Relaxed structures: P-3m1 TiS2(0001) on Fm-3m CaSe(100)

5 cells of TiS2(0001) on 3 of CaSe(100), with [1-100] along [001]; the film is strained by +4.1% and +0.2% in the plane and −1.4% along its normal. The learned potential PET-MAD placed the film on the substrate, for up to three pairs of terminations. DFT then relaxed up to 6 Å on each side of the interface, with the rest of the substrate held and the rest of the film rigid, and the same atoms of each slab alone.

The interface (21 Ca, 40 S, 21 Se and 20 Ti atoms), relaxed in r2SCAN+rVV10:
102
Lattice="4.1864 4.1864 0 -8.3727 4.1864 0 0 0 53.76" pbc="T T F"
Se -2.093 2.092 6.627
Se -6.279 6.279 6.627
Se -2.093 6.279 6.627
Ca -4.186 4.185 6.739
Ca 0.001 4.185 6.739
Ca -4.186 8.372 6.739
Ca -2.093 2.093 9.593
Ca 2.094 2.093 9.593
Se -4.188 4.186 9.634
Se -0.002 4.186 9.634
Se 4.185 4.186 9.634
Ca -2.093 6.279 9.593
Ca 0 0 12.572
Se -2.093 2.093 12.572
Se 2.093 2.093 12.572
Ca -4.186 4.186 12.572
Ca 0 4.186 12.572
Se -2.093 6.279 12.572
Se 0 0 15.532
Ca -2.093 2.093 15.532
Ca 2.093 2.093 15.532
Se -4.186 4.186 15.532
Se 0 4.186 15.532
Ca -2.093 6.279 15.532
Ca 0 0 18.492
Se -2.093 2.093 18.492
Se 2.093 2.093 18.492
Ca -4.186 4.186 18.492
Ca 0 4.186 18.492
Se -2.093 6.279 18.492
Se 0.005 0.007 21.445
Ca -2.088 2.099 21.447
Ca 2.098 2.099 21.449
Ca -2.088 6.286 21.447
Se -4.18 4.192 21.451
Se 0.005 4.194 21.451
Ca 0.014 0.015 24.417
Se -2.093 2.094 24.369
Se 2.105 2.106 24.36
Ca -4.193 4.208 24.421
Ca 0.021 4.181 24.42
Se -2.093 6.281 24.369
S 0.726 0.73 27.394
S 1.547 4.1 27.407
S -4.277 5.737 27.408
S -1.782 3.266 27.453
S -0.926 6.596 27.454
Ti -3.184 1.862 28.844
Ti 0.157 2.698 28.811
Ti 3.51 3.517 28.797
Ti -5.681 4.349 28.81
Ti -2.331 5.195 28.846
S -1.23 1.261 30.174
S 2.105 2.112 30.16
S -3.755 3.804 30.209
S -0.388 4.624 30.208
S -2.932 7.149 30.174
S 0.698 0.703 33.103
S -1.814 3.215 33.103
S 1.535 4.052 33.103
S -4.326 5.727 33.103
S -0.977 6.564 33.103
Ti -3.219 1.811 34.481
Ti 0.13 2.648 34.481
Ti 3.479 3.486 34.481
Ti -5.731 4.323 34.481
Ti -2.382 5.16 34.481
S -1.276 1.244 35.856
S 2.073 2.081 35.856
S -3.788 3.756 35.856
S -0.439 4.593 35.856
S -2.951 7.105 35.856
S 0.698 0.703 38.748
S -1.814 3.215 38.748
S 1.535 4.052 38.748
S -4.326 5.727 38.748
S -0.977 6.564 38.748
Ti -3.219 1.811 40.126
Ti 0.13 2.648 40.126
Ti 3.479 3.486 40.126
Ti -5.731 4.323 40.126
Ti -2.382 5.16 40.126
S -1.276 1.244 41.501
S 2.073 2.081 41.501
S -3.788 3.756 41.501
S -0.439 4.593 41.501
S -2.951 7.105 41.501
S 0.651 0.662 44.388
S -1.861 3.174 44.388
S 1.489 4.012 44.388
S -4.372 5.686 44.388
S -1.023 6.523 44.388
Ti -3.267 1.762 45.759
Ti 0.082 2.6 45.759
Ti 3.431 3.437 45.759
Ti -5.779 4.274 45.759
Ti -2.43 5.112 45.759
S -1.323 1.202 47.134
S 2.026 2.04 47.134
S -3.835 3.714 47.134
S -0.486 4.552 47.134
S -2.998 7.063 47.134

The strained slab of P-3m1 TiS2(0001) alone (40 S and 20 Ti atoms), relaxed in r2SCAN+rVV10:
60
Lattice="4.1864 4.1864 0 -8.3727 4.1864 0 0 0 33.6" pbc="T T F"
S 0.74 0.752 6.965
S -1.77 3.261 6.966
S 1.577 4.1 6.965
S -4.284 5.774 6.963
S -0.933 6.612 6.963
Ti -3.167 1.847 8.343
Ti 0.182 2.685 8.349
Ti -5.679 4.358 8.34
Ti -2.331 5.196 8.337
Ti -4.842 7.71 8.339
S -1.232 1.291 9.718
S 2.119 2.128 9.716
S -3.744 3.804 9.714
S -0.395 4.64 9.716
S -2.905 7.151 9.714
S 0.705 0.711 12.606
S -1.806 3.222 12.606
S 1.543 4.06 12.606
S -4.318 5.734 12.606
S -0.969 6.572 12.606
Ti -3.211 1.819 13.983
Ti 0.138 2.656 13.983
Ti 3.487 3.493 13.983
Ti -5.723 4.33 13.983
Ti -2.374 5.168 13.983
S -1.269 1.251 15.359
S 2.08 2.089 15.359
S -3.78 3.763 15.359
S -0.431 4.6 15.359
S -2.943 7.112 15.359
S 0.705 0.711 18.251
S -1.806 3.222 18.251
S 1.543 4.06 18.251
S -4.318 5.734 18.251
S -0.969 6.572 18.251
Ti -3.211 1.819 19.628
Ti 0.138 2.656 19.628
Ti 3.487 3.493 19.628
Ti -5.723 4.33 19.628
Ti -2.374 5.168 19.628
S -1.269 1.251 21.004
S 2.08 2.089 21.004
S -3.78 3.763 21.004
S -0.431 4.6 21.004
S -2.943 7.112 21.004
S 0.659 0.67 23.89
S -1.853 3.182 23.89
S 1.496 4.019 23.89
S -4.364 5.694 23.89
S -1.015 6.531 23.89
Ti -3.26 1.77 25.262
Ti 0.089 2.607 25.262
Ti 3.439 3.445 25.262
Ti -5.771 4.282 25.262
Ti -2.422 5.119 25.262
S -1.315 1.21 26.637
S 2.034 2.047 26.637
S -3.827 3.722 26.637
S -0.478 4.559 26.637
S -2.99 7.071 26.637
